Relaxed structures from a DFT study of As on S's site in free-standing monolayer 2H-MoS2

They can include metastable forms and reference structures, such as a clean host or a free molecule. Learned potentials proposed many of the starting structures, and made any amorphous part.

A slab (AsMo36S71, charge +2, net moment 3 μB), relaxed in r2SCAN+rVV10:
108
Lattice="19.0338 0 0 -9.5169 16.4837 0 0 0 19" pbc="T T F"
S 0.001 1.832 7.816
S 3.18 1.831 7.812
S 6.352 1.829 7.82
S 9.517 1.831 7.823
S 12.684 1.83 7.819
S 15.855 1.831 7.81
S -1.589 4.584 7.813
S 1.591 4.585 7.812
S 4.763 4.581 7.821
S 7.934 4.579 7.82
S 11.103 4.579 7.821
S 14.272 4.581 7.821
S -3.172 7.331 7.821
S 0 7.329 7.824
S 3.174 7.333 7.82
S 6.347 7.327 7.82
S 9.518 7.326 7.823
S 12.689 7.328 7.821
S -4.758 10.073 7.825
S -1.585 10.075 7.823
S 1.587 10.075 7.822
S 4.759 10.073 7.823
S 7.932 10.072 7.821
S 11.105 10.072 7.821
S -6.34 12.817 7.821
S -3.17 12.82 7.823
S 0 12.82 7.825
S 3.171 12.82 7.821
S 6.341 12.816 7.819
S 9.518 12.816 7.821
S -7.927 15.562 7.813
S -4.755 15.566 7.824
S -1.584 15.567 7.822
S 1.586 15.566 7.821
S 4.756 15.566 7.821
S 7.928 15.561 7.81
Mo -0.003 0.012 9.36
Mo 3.172 0.003 9.372
Mo 6.349 0 9.378
Mo 12.686 0.001 9.377
Mo 15.865 0.001 9.369
Mo -1.576 2.738 9.36
Mo 1.577 2.742 9.363
Mo 4.763 2.747 9.373
Mo 7.932 2.749 9.378
Mo 11.103 2.748 9.378
Mo 14.273 2.746 9.372
Mo -3.172 5.497 9.374
Mo 0.003 5.492 9.371
Mo 3.175 5.498 9.373
Mo 6.349 5.496 9.375
Mo 9.518 5.494 9.377
Mo 12.687 5.497 9.376
Mo -4.758 8.241 9.379
Mo -1.588 8.245 9.379
Mo 1.589 8.245 9.378
Mo 4.761 8.242 9.378
Mo 7.931 8.243 9.377
Mo 11.104 8.242 9.378
Mo -6.344 10.989 9.379
Mo -3.17 10.99 9.379
Mo 0.001 10.988 9.379
Mo 3.171 10.99 9.378
Mo 6.346 10.988 9.378
Mo 9.518 10.985 9.376
Mo -7.928 13.734 9.374
Mo -4.756 13.733 9.379
Mo -1.586 13.737 9.38
Mo 1.587 13.736 9.379
Mo 4.758 13.733 9.377
Mo 7.929 13.734 9.372
Mo 0.001 16.481 9.378
S 3.168 1.833 10.924
S 6.347 1.831 10.933
S 9.518 1.831 10.933
S 12.689 1.83 10.932
S 15.869 1.83 10.923
S -1.581 4.57 10.922
S 1.586 4.574 10.924
S 4.761 4.58 10.928
S 7.932 4.58 10.933
S 11.104 4.579 10.934
S 14.275 4.578 10.928
S -3.171 7.326 10.934
S 0.001 7.322 10.929
S 3.174 7.328 10.933
S 6.347 7.326 10.933
S 9.517 7.326 10.933
S 12.689 7.326 10.934
S -4.758 10.073 10.935
S -1.585 10.074 10.936
S 1.587 10.074 10.935
S 4.759 10.073 10.933
S 7.932 10.073 10.934
S 11.103 10.072 10.934
S -6.343 12.821 10.934
S -3.17 12.821 10.936
S 0.001 12.821 10.934
S 3.173 12.821 10.934
S 6.344 12.82 10.932
S 9.517 12.819 10.928
S -7.935 15.576 10.922
S -4.761 15.57 10.93
S -1.585 15.568 10.935
S 1.587 15.567 10.934
S 4.763 15.57 10.927
S 7.934 15.573 10.923
As 0.003 1.833 11.19

A slab (AsMo36S71, charge +1, net moment 2 μB), relaxed in r2SCAN+rVV10:
108
Lattice="19.0338 0 0 -9.5169 16.4837 0 0 0 19" pbc="T T F"
S 3.181 1.822 7.845
S 6.349 1.829 7.841
S 9.518 1.83 7.839
S 12.681 1.828 7.835
S 15.845 1.827 7.821
S -1.583 4.579 7.842
S 1.584 4.593 7.841
S 4.764 4.581 7.837
S 7.934 4.577 7.838
S 11.102 4.58 7.838
S 14.276 4.581 7.841
S -3.173 7.33 7.843
S -0.001 7.333 7.845
S 3.173 7.332 7.84
S 6.346 7.328 7.837
S 9.52 7.327 7.839
S 12.691 7.326 7.842
S -4.757 10.073 7.845
S -1.588 10.073 7.845
S 1.583 10.077 7.84
S 4.758 10.074 7.837
S 7.932 10.071 7.837
S 11.105 10.074 7.842
S -6.341 12.818 7.844
S -3.173 12.82 7.846
S -0.002 12.82 7.842
S 3.167 12.817 7.835
S 6.338 12.814 7.834
S 9.52 12.818 7.84
S -7.93 15.571 7.846
S -4.753 15.564 7.846
S -1.585 15.563 7.841
S 1.581 15.565 7.836
S 4.753 15.564 7.836
S 7.918 15.554 7.821
S 0.007 1.834 7.861
Mo 3.186 -0.002 9.4
Mo 6.351 -0.001 9.398
Mo 15.867 0 9.384
Mo 18.999 -0.001 9.383
Mo 7.935 2.745 9.394
Mo 11.104 2.747 9.393
Mo 14.27 2.743 9.387
Mo 17.432 2.72 9.378
Mo 1.595 2.757 9.402
Mo 4.763 2.751 9.393
Mo -3.169 5.498 9.395
Mo 0.008 5.505 9.398
Mo 3.178 5.497 9.391
Mo 6.35 5.497 9.392
Mo 9.517 5.495 9.394
Mo 12.687 5.491 9.394
Mo -4.759 8.243 9.4
Mo -1.588 8.241 9.4
Mo 1.589 8.248 9.396
Mo 4.759 8.246 9.393
Mo 7.932 8.24 9.393
Mo 11.106 8.242 9.396
Mo -6.343 10.987 9.4
Mo -3.171 10.99 9.4
Mo -0.001 10.991 9.398
Mo 3.17 10.989 9.393
Mo 6.346 10.988 9.392
Mo 9.513 10.988 9.394
Mo -7.927 13.735 9.396
Mo -4.76 13.735 9.401
Mo -1.585 13.733 9.399
Mo 1.587 13.736 9.394
Mo 4.752 13.731 9.39
Mo 7.924 13.732 9.387
Mo -0.001 16.482 9.395
Mo 3.165 16.48 9.39
S 6.349 1.833 10.949
S 9.519 1.831 10.949
S 12.686 1.826 10.946
S 15.857 1.821 10.945
S -1.58 4.56 10.936
S 4.765 4.583 10.945
S 7.933 4.578 10.948
S 11.102 4.578 10.95
S 14.276 4.575 10.945
S 3.175 7.329 10.947
S 6.346 7.328 10.947
S 9.518 7.326 10.949
S 4.759 10.075 10.948
S 7.929 10.071 10.949
S 3.171 12.82 10.949
S 6.339 12.819 10.944
S 9.514 12.821 10.945
S -7.945 15.579 10.938
S 1.585 15.566 10.95
S 4.759 15.567 10.939
S 7.918 15.564 10.948
S 3.18 1.833 10.951
S 1.591 4.589 10.952
S -3.173 7.325 10.955
S 0.003 7.332 10.952
S 12.688 7.323 10.952
S -4.758 10.073 10.956
S -1.585 10.074 10.955
S 1.587 10.077 10.952
S 11.1 10.073 10.951
S -6.346 12.819 10.955
S -3.171 12.82 10.955
S 0.003 12.822 10.953
S -4.751 15.566 10.955
S -1.582 15.566 10.953
As 0.018 1.838 11.179

A slab (AsMo36S71, charge +1), relaxed in r2SCAN+rVV10:
108
Lattice="19.0338 0 0 -9.5169 16.4837 0 0 0 19" pbc="T T F"
S 3.194 1.822 7.823
S 6.35 1.827 7.835
S 9.517 1.831 7.832
S 12.685 1.827 7.834
S 15.841 1.822 7.822
S 4.762 4.587 7.838
S 7.935 4.579 7.835
S 11.099 4.579 7.834
S 14.273 4.587 7.837
S -3.174 7.33 7.845
S 3.175 7.329 7.846
S 6.342 7.328 7.842
S 9.517 7.332 7.839
S 12.692 7.328 7.841
S -4.758 10.076 7.844
S -1.583 10.072 7.847
S 1.584 10.072 7.848
S 4.759 10.076 7.844
S 7.934 10.073 7.841
S 11.101 10.073 7.841
S -6.336 12.814 7.838
S -3.172 12.815 7.839
S 0 12.819 7.842
S 3.173 12.815 7.839
S 6.337 12.814 7.838
S 9.517 12.824 7.845
S -7.927 15.562 7.834
S -4.754 15.565 7.838
S -1.581 15.56 7.833
S 1.582 15.56 7.833
S 4.755 15.565 7.837
S 7.93 15.563 7.834
S 0 1.846 7.859
S -1.579 4.581 7.857
S 1.58 4.579 7.857
S 0 7.335 7.853
Mo 0.002 0.028 9.377
Mo 9.517 0 9.39
Mo 1.625 2.713 9.397
Mo 7.931 2.745 9.389
Mo 11.104 2.745 9.388
Mo 17.409 2.714 9.396
Mo 4.763 2.754 9.388
Mo 14.271 2.754 9.387
Mo -3.172 5.494 9.399
Mo 0 5.516 9.409
Mo 3.173 5.494 9.4
Mo 6.355 5.491 9.394
Mo 9.517 5.501 9.392
Mo 12.68 5.491 9.393
Mo -4.759 8.25 9.4
Mo -1.592 8.242 9.405
Mo 1.593 8.241 9.406
Mo 4.76 8.25 9.401
Mo 7.927 8.241 9.397
Mo 11.107 8.241 9.397
Mo -3.167 10.987 9.4
Mo 0 10.995 9.402
Mo 3.168 10.987 9.4
Mo 6.351 10.987 9.399
Mo 9.517 10.994 9.396
Mo 12.684 10.987 9.399
Mo -7.915 13.733 9.392
Mo -4.756 13.737 9.395
Mo -1.59 13.733 9.395
Mo 1.591 13.733 9.395
Mo 4.757 13.737 9.395
Mo 7.916 13.733 9.392
Mo -6.349 16.481 9.39
Mo -3.159 16.477 9.39
Mo 3.16 16.477 9.389
Mo 6.35 16.482 9.389
S 6.349 1.827 10.942
S 9.517 1.831 10.945
S 12.686 1.827 10.941
S -1.588 4.562 10.942
S 1.587 4.561 10.942
S 4.767 4.579 10.948
S 7.937 4.575 10.948
S 11.098 4.575 10.948
S 14.268 4.579 10.947
S 9.517 12.829 10.948
S -7.932 15.574 10.946
S -4.756 15.57 10.945
S -1.581 15.565 10.949
S 1.582 15.565 10.949
S 4.757 15.57 10.944
S 7.934 15.575 10.945
S 3.194 1.82 10.956
S 15.84 1.82 10.955
S -3.178 7.326 10.958
S 0 7.338 10.963
S 3.179 7.326 10.959
S 6.346 7.323 10.952
S 9.517 7.328 10.951
S 12.689 7.323 10.951
S -4.76 10.078 10.956
S -1.585 10.077 10.959
S 1.586 10.077 10.959
S 4.761 10.078 10.956
S 7.936 10.073 10.955
S 11.099 10.073 10.955
S -6.34 12.82 10.955
S -3.173 12.821 10.954
S 0 12.826 10.954
S 3.174 12.821 10.954
S 6.341 12.82 10.955
As -0.002 1.835 11.178

A slab (AsMo36S71, net moment 1 μB), relaxed in r2SCAN+rVV10:
108
Lattice="19.0338 0 0 -9.5169 16.4837 0 0 0 19" pbc="T T F"
S 3.18 1.825 7.844
S 6.347 1.83 7.845
S 9.516 1.83 7.842
S 12.682 1.829 7.833
S 15.848 1.829 7.814
S -1.581 4.576 7.834
S 1.587 4.59 7.837
S 4.764 4.58 7.841
S 7.933 4.577 7.842
S 11.102 4.579 7.839
S 14.277 4.581 7.838
S -3.17 7.328 7.839
S 0.001 7.328 7.841
S 3.174 7.329 7.84
S 6.346 7.327 7.841
S 9.52 7.326 7.842
S 12.691 7.326 7.842
S -4.757 10.074 7.845
S -1.587 10.073 7.844
S 1.584 10.075 7.84
S 4.758 10.073 7.84
S 7.932 10.071 7.84
S 11.105 10.074 7.843
S -6.342 12.822 7.844
S -3.174 12.822 7.847
S -0.003 12.82 7.843
S 3.168 12.817 7.836
S 6.34 12.814 7.834
S 9.521 12.819 7.84
S -7.93 15.574 7.844
S -4.756 15.567 7.847
S -1.588 15.565 7.844
S 1.581 15.566 7.837
S 4.754 15.565 7.834
S 7.921 15.555 7.816
S 0.009 1.833 7.851
Mo 3.183 0.005 9.403
Mo 6.347 -0.001 9.403
Mo 12.684 -0.002 9.39
Mo 15.87 0.001 9.381
Mo 19 0 9.38
Mo 7.933 2.746 9.4
Mo 11.104 2.747 9.395
Mo 14.274 2.741 9.385
Mo 17.436 2.722 9.371
Mo 1.588 2.756 9.404
Mo 4.763 2.751 9.399
Mo -3.168 5.495 9.392
Mo 0.014 5.498 9.395
Mo 3.178 5.497 9.395
Mo 6.348 5.496 9.398
Mo 9.518 5.494 9.398
Mo 12.689 5.492 9.394
Mo -4.756 8.241 9.399
Mo -1.586 8.24 9.398
Mo 1.587 8.245 9.397
Mo 4.76 8.244 9.397
Mo 7.932 8.242 9.398
Mo 11.106 8.242 9.398
Mo -6.343 10.99 9.401
Mo -3.172 10.989 9.401
Mo 0 10.989 9.399
Mo 3.171 10.989 9.395
Mo 6.345 10.989 9.395
Mo 9.515 10.988 9.396
Mo -7.929 13.737 9.398
Mo -4.76 13.736 9.404
Mo -1.586 13.735 9.401
Mo 1.586 13.736 9.395
Mo 4.754 13.731 9.39
Mo 7.926 13.736 9.387
Mo -0.001 16.482 9.398
S 12.691 1.827 10.947
S 15.865 1.823 10.943
S -1.577 4.555 10.934
S 14.28 4.574 10.944
S 6.341 12.822 10.947
S 9.513 12.823 10.948
S -7.948 15.584 10.941
S 4.763 15.57 10.939
S 7.921 15.57 10.95
S 3.176 1.836 10.959
S 6.346 1.833 10.957
S 9.52 1.831 10.954
S 1.591 4.586 10.959
S 4.762 4.582 10.953
S 7.933 4.579 10.954
S 11.105 4.577 10.952
S -3.17 7.321 10.954
S 0.003 7.326 10.953
S 3.173 7.328 10.952
S 6.346 7.328 10.954
S 9.519 7.326 10.954
S 12.691 7.322 10.953
S -4.757 10.072 10.957
S -1.585 10.071 10.955
S 1.587 10.075 10.954
S 4.759 10.075 10.951
S 7.93 10.073 10.953
S 11.102 10.074 10.954
S -6.347 12.822 10.959
S -3.172 12.82 10.958
S 0.003 12.82 10.955
S 3.172 12.82 10.951
S -4.756 15.568 10.96
S -1.584 15.566 10.958
S 1.588 15.567 10.951
As 0.023 1.84 11.186

A slab (AsMo36S71, charge +1), relaxed in HSE06:
108
Lattice="18.902 0 0 -9.451 16.3696 0 0 0 19" pbc="T T F"
S 0.001 1.839 7.834
S 3.176 1.82 7.806
S 6.311 1.818 7.83
S 9.451 1.818 7.831
S 12.591 1.818 7.829
S 15.725 1.821 7.804
S 4.731 4.558 7.838
S 7.881 4.551 7.834
S 11.022 4.552 7.834
S 14.172 4.558 7.839
S 6.3 7.28 7.845
S 9.451 7.283 7.844
S 12.602 7.28 7.846
S 4.727 10.004 7.85
S 7.878 10.005 7.846
S 11.024 10.005 7.847
S -6.297 12.727 7.84
S -3.152 12.724 7.843
S 0 12.725 7.845
S 3.151 12.724 7.842
S 6.297 12.726 7.839
S 9.452 12.733 7.85
S 7.879 15.45 7.818
S -7.879 15.453 7.821
S -4.723 15.457 7.836
S -1.571 15.452 7.83
S 1.571 15.452 7.83
S 4.723 15.457 7.835
S -1.57 4.539 7.859
S 1.571 4.541 7.859
S -3.15 7.275 7.852
S 0 7.274 7.858
S 3.151 7.275 7.851
S -4.727 10.004 7.851
S -1.573 9.996 7.854
S 1.573 9.996 7.853
Mo -0.004 0.038 9.338
Mo 3.147 0.024 9.371
Mo 15.758 0.024 9.369
Mo 1.612 2.673 9.388
Mo 4.731 2.731 9.376
Mo 7.879 2.73 9.38
Mo 11.024 2.73 9.38
Mo 14.171 2.73 9.376
Mo 17.288 2.669 9.385
Mo 0.001 5.464 9.404
Mo 3.159 5.453 9.397
Mo 6.31 5.456 9.388
Mo 9.451 5.46 9.386
Mo 12.593 5.455 9.388
Mo 15.744 5.453 9.397
Mo -4.727 8.187 9.399
Mo -1.578 8.178 9.405
Mo 1.578 8.179 9.404
Mo 4.727 8.187 9.398
Mo 7.875 8.187 9.395
Mo 11.027 8.187 9.395
Mo -3.149 10.91 9.398
Mo 0 10.911 9.399
Mo 3.149 10.91 9.397
Mo 6.305 10.916 9.397
Mo 9.451 10.914 9.395
Mo 12.597 10.916 9.398
Mo -7.866 13.647 9.389
Mo -4.727 13.639 9.389
Mo -1.578 13.64 9.388
Mo 1.578 13.64 9.388
Mo 4.727 13.638 9.388
Mo 7.865 13.647 9.388
Mo -3.14 16.367 9.379
Mo 0 16.366 9.38
Mo 3.14 16.367 9.378
S 3.18 1.809 10.947
S 6.308 1.815 10.925
S 9.451 1.818 10.928
S 12.594 1.815 10.925
S 15.723 1.808 10.946
S -1.582 4.515 10.928
S 1.584 4.519 10.93
S 4.739 4.545 10.935
S 7.882 4.544 10.935
S 11.02 4.544 10.935
S 14.164 4.544 10.935
S 6.304 7.272 10.942
S 9.451 7.275 10.941
S 12.598 7.272 10.942
S -4.728 10.006 10.947
S -1.575 10.003 10.949
S 1.575 10.003 10.949
S 4.728 10.006 10.946
S 7.879 10.004 10.946
S 11.023 10.005 10.946
S -6.298 12.737 10.945
S -3.151 12.734 10.94
S 0 12.737 10.939
S 3.151 12.734 10.94
S 6.297 12.737 10.944
S 9.451 12.742 10.937
S -7.883 15.493 10.913
S -4.73 15.47 10.922
S -1.573 15.46 10.933
S 1.573 15.46 10.933
S 4.731 15.47 10.92
S 7.881 15.49 10.914
S -3.157 7.27 10.951
S 0.001 7.275 10.956
S 3.157 7.27 10.95
As 0.003 1.85 11.196

A slab (AsMo36S71, net moment 1 μB), relaxed in HSE06:
108
Lattice="18.902 0 0 -9.451 16.3696 0 0 0 19" pbc="T T F"
S 0.008 1.821 7.845
S 3.158 1.814 7.84
S 6.304 1.817 7.842
S 9.451 1.818 7.841
S 12.595 1.818 7.834
S 15.737 1.818 7.812
S -1.571 4.542 7.837
S 4.732 4.55 7.837
S 7.88 4.547 7.84
S 11.028 4.548 7.841
S 14.179 4.549 7.843
S 1.578 4.56 7.834
S -3.149 7.275 7.846
S -0.001 7.276 7.845
S 3.152 7.281 7.839
S 6.304 7.278 7.839
S 9.456 7.277 7.843
S 12.605 7.276 7.847
S -1.578 10.002 7.848
S 1.572 10.005 7.841
S 4.725 10.004 7.839
S 7.879 10.003 7.84
S 11.029 10.005 7.847
S -6.301 12.735 7.848
S -3.154 12.732 7.85
S -0.005 12.73 7.844
S 3.145 12.729 7.835
S 6.296 12.725 7.833
S 9.455 12.731 7.843
S 7.866 15.445 7.813
S -7.879 15.468 7.844
S -4.727 15.46 7.849
S -1.578 15.458 7.844
S 1.569 15.458 7.837
S 4.72 15.456 7.833
S -4.726 10.004 7.85
Mo 3.156 0.012 9.394
Mo 6.302 0 9.393
Mo 9.45 -0.001 9.389
Mo 12.596 -0.001 9.382
Mo 15.761 0 9.371
Mo 18.86 0.005 9.369
Mo 1.58 2.738 9.393
Mo 4.731 2.734 9.387
Mo 7.878 2.729 9.389
Mo 11.027 2.728 9.388
Mo 14.176 2.72 9.381
Mo 17.313 2.695 9.359
Mo -3.145 5.454 9.39
Mo 0.017 5.455 9.389
Mo 3.158 5.46 9.384
Mo 6.305 5.459 9.386
Mo 9.454 5.457 9.39
Mo 12.602 5.454 9.391
Mo -4.723 8.183 9.397
Mo -1.575 8.182 9.395
Mo 1.576 8.188 9.389
Mo 4.728 8.187 9.387
Mo 7.878 8.186 9.389
Mo 11.029 8.186 9.393
Mo -6.301 10.916 9.397
Mo -3.151 10.913 9.397
Mo -0.001 10.912 9.392
Mo 3.148 10.913 9.387
Mo 6.301 10.912 9.386
Mo 9.45 10.913 9.391
Mo -7.878 13.645 9.393
Mo -4.729 13.643 9.398
Mo -1.576 13.641 9.394
Mo 1.574 13.641 9.387
Mo 4.722 13.636 9.381
Mo 7.869 13.642 9.38
S 3.156 1.828 10.942
S 6.302 1.822 10.937
S 9.452 1.818 10.936
S 12.602 1.814 10.932
S 15.758 1.805 10.928
S -1.561 4.515 10.92
S 7.878 4.548 10.936
S 11.027 4.545 10.938
S 14.18 4.54 10.933
S 1.586 4.555 10.943
S 4.731 4.552 10.933
S -3.147 7.268 10.944
S 0.004 7.273 10.938
S 3.154 7.277 10.934
S 6.302 7.277 10.935
S 9.452 7.275 10.938
S 12.602 7.272 10.941
S -4.726 10.003 10.945
S -1.574 10.002 10.942
S 1.576 10.004 10.938
S 4.725 10.005 10.934
S 7.874 10.004 10.937
S 11.024 10.005 10.941
S -6.306 12.737 10.945
S -3.151 12.733 10.944
S 0.002 12.732 10.939
S 3.15 12.732 10.933
S 6.296 12.732 10.931
S 9.446 12.735 10.934
S -7.899 15.484 10.925
S -4.726 15.465 10.942
S -1.574 15.461 10.94
S 1.576 15.459 10.934
S 4.729 15.461 10.921
S 7.863 15.463 10.934
As 0.038 1.829 11.188

A slab (AsMo36S71, charge -1), relaxed in r2SCAN+rVV10:
108
Lattice="19.0338 0 0 -9.5169 16.4837 0 0 0 19" pbc="T T F"
S 3.179 1.82 7.843
S 6.347 1.827 7.844
S 9.516 1.829 7.842
S 12.687 1.827 7.839
S 15.857 1.821 7.838
S -1.579 4.59 7.839
S 1.58 4.588 7.842
S 4.756 4.576 7.843
S 7.93 4.576 7.843
S 11.103 4.577 7.841
S 14.278 4.577 7.839
S -3.17 7.33 7.839
S 0.001 7.331 7.841
S 3.171 7.329 7.841
S 6.343 7.325 7.843
S 9.517 7.325 7.842
S 12.691 7.326 7.841
S -4.757 10.075 7.842
S -1.585 10.076 7.841
S 1.586 10.075 7.841
S 4.758 10.074 7.841
S 7.931 10.074 7.842
S 11.105 10.075 7.843
S -6.34 12.821 7.843
S -3.17 12.82 7.843
S 0 12.82 7.841
S 3.17 12.82 7.84
S 6.342 12.82 7.84
S 9.519 12.824 7.841
S -7.917 15.569 7.844
S -4.754 15.565 7.845
S -1.585 15.565 7.843
S 1.584 15.565 7.841
S 4.755 15.565 7.84
S 7.921 15.568 7.84
S 0.001 1.832 7.869
Mo 4.761 2.744 9.397
Mo 7.932 2.744 9.399
Mo 11.103 2.744 9.396
Mo 14.273 2.743 9.391
Mo 1.596 2.752 9.397
Mo 17.439 2.753 9.395
Mo -3.171 5.499 9.392
Mo 0 5.505 9.4
Mo 3.171 5.498 9.395
Mo 6.343 5.493 9.397
Mo 9.517 5.493 9.397
Mo 12.691 5.493 9.394
Mo -4.756 8.243 9.396
Mo -1.585 8.246 9.396
Mo 1.586 8.246 9.397
Mo 4.757 8.243 9.397
Mo 7.93 8.242 9.397
Mo 11.104 8.242 9.397
Mo -6.342 10.989 9.398
Mo -3.17 10.989 9.398
Mo 0.001 10.991 9.397
Mo 3.171 10.99 9.397
Mo 6.343 10.989 9.396
Mo 9.517 10.991 9.396
Mo -7.926 13.736 9.395
Mo -4.753 13.734 9.4
Mo -1.584 13.735 9.399
Mo 1.585 13.735 9.397
Mo 4.755 13.734 9.395
Mo 7.927 13.736 9.393
Mo -6.334 16.479 9.405
Mo -3.168 16.48 9.401
Mo 0.001 16.481 9.398
Mo 3.169 16.48 9.395
Mo 6.337 16.478 9.399
Mo 9.518 16.474 9.397
S 14.28 4.576 10.946
S 9.517 12.825 10.949
S 3.17 1.83 10.957
S 6.344 1.829 10.955
S 9.518 1.829 10.953
S 12.691 1.829 10.95
S 15.864 1.83 10.951
S -1.584 4.578 10.953
S 1.583 4.578 10.954
S 4.754 4.577 10.95
S 7.93 4.577 10.953
S 11.105 4.577 10.951
S -3.17 7.326 10.951
S 0 7.333 10.954
S 3.17 7.327 10.952
S 6.343 7.325 10.952
S 9.517 7.325 10.952
S 12.691 7.324 10.951
S -4.756 10.073 10.953
S -1.585 10.075 10.953
S 1.587 10.075 10.953
S 4.758 10.074 10.952
S 7.931 10.075 10.951
S 11.103 10.074 10.952
S -6.343 12.821 10.954
S -3.169 12.819 10.955
S 0.002 12.82 10.954
S 3.171 12.82 10.952
S 6.344 12.822 10.951
S -7.93 15.571 10.955
S -4.752 15.564 10.959
S -1.583 15.565 10.955
S 1.586 15.565 10.953
S 4.754 15.564 10.952
S 7.931 15.571 10.953
As -0.001 1.833 11.162

A slab (AsMo36S71, charge -1), relaxed in HSE06:
108
Lattice="18.902 0 0 -9.451 16.3696 0 0 0 19" pbc="T T F"
S 3.158 1.808 7.847
S 15.744 1.808 7.847
S 4.724 4.546 7.85
S 14.178 4.546 7.85
S -1.569 4.56 7.847
S 1.569 4.56 7.848
S -7.862 15.46 7.848
S 7.862 15.459 7.848
S 0 1.819 7.872
S 6.303 1.815 7.85
S 9.451 1.816 7.852
S 12.598 1.815 7.85
S 7.875 4.545 7.852
S 11.026 4.545 7.852
S -3.148 7.28 7.85
S 0 7.281 7.852
S 3.148 7.28 7.851
S 6.299 7.276 7.852
S 9.451 7.275 7.852
S 12.603 7.276 7.852
S -4.723 10.005 7.852
S -1.574 10.007 7.853
S 1.574 10.007 7.853
S 4.723 10.005 7.852
S 7.875 10.005 7.852
S 11.028 10.005 7.852
S -6.296 12.732 7.851
S -3.147 12.732 7.853
S 0 12.732 7.853
S 3.147 12.732 7.853
S 6.296 12.732 7.85
S 9.451 12.734 7.85
S -4.721 15.458 7.852
S -1.573 15.458 7.853
S 1.573 15.458 7.853
S 4.721 15.457 7.852
Mo 1.586 2.735 9.392
Mo 4.729 2.725 9.394
Mo 7.876 2.726 9.399
Mo 11.025 2.726 9.399
Mo 14.173 2.725 9.394
Mo 17.316 2.735 9.392
Mo -3.149 5.461 9.394
Mo 0 5.466 9.401
Mo 3.149 5.461 9.394
Mo 6.3 5.456 9.397
Mo 9.451 5.456 9.398
Mo 12.602 5.456 9.397
Mo -4.724 8.187 9.399
Mo -1.574 8.19 9.4
Mo 1.574 8.19 9.4
Mo 4.724 8.187 9.399
Mo 7.875 8.185 9.398
Mo 11.027 8.185 9.398
Mo -6.298 10.914 9.399
Mo -3.148 10.914 9.401
Mo 0 10.915 9.402
Mo 3.149 10.914 9.401
Mo 6.298 10.914 9.399
Mo 9.451 10.915 9.397
Mo -7.871 13.641 9.394
Mo -4.721 13.64 9.4
Mo -1.573 13.64 9.402
Mo 1.574 13.64 9.401
Mo 4.721 13.64 9.4
Mo 7.871 13.64 9.394
Mo -6.292 16.366 9.401
Mo -3.146 16.367 9.4
Mo 0 16.367 9.401
Mo 3.147 16.366 9.4
Mo 6.293 16.365 9.4
Mo 9.451 16.358 9.392
S 3.147 1.818 10.945
S 6.299 1.817 10.946
S 9.451 1.818 10.947
S 12.603 1.817 10.946
S 15.755 1.818 10.945
S -1.573 4.545 10.945
S 1.573 4.545 10.945
S 4.721 4.545 10.94
S 7.874 4.546 10.945
S 11.027 4.546 10.945
S 14.181 4.545 10.94
S -3.148 7.275 10.946
S 0 7.281 10.948
S 3.148 7.275 10.946
S 6.299 7.275 10.945
S 9.451 7.275 10.945
S 12.603 7.275 10.945
S -4.725 10.004 10.947
S -1.575 10.005 10.949
S 1.575 10.006 10.949
S 4.725 10.004 10.947
S 7.876 10.005 10.945
S 11.026 10.005 10.945
S -6.3 12.734 10.946
S -3.149 12.731 10.949
S 0 12.732 10.95
S 3.149 12.732 10.949
S 6.3 12.734 10.946
S 9.451 12.737 10.94
S -7.877 15.464 10.945
S -4.721 15.458 10.948
S -1.574 15.459 10.949
S 1.574 15.459 10.949
S 4.721 15.458 10.948
S 7.877 15.464 10.945
As 0 1.819 11.153
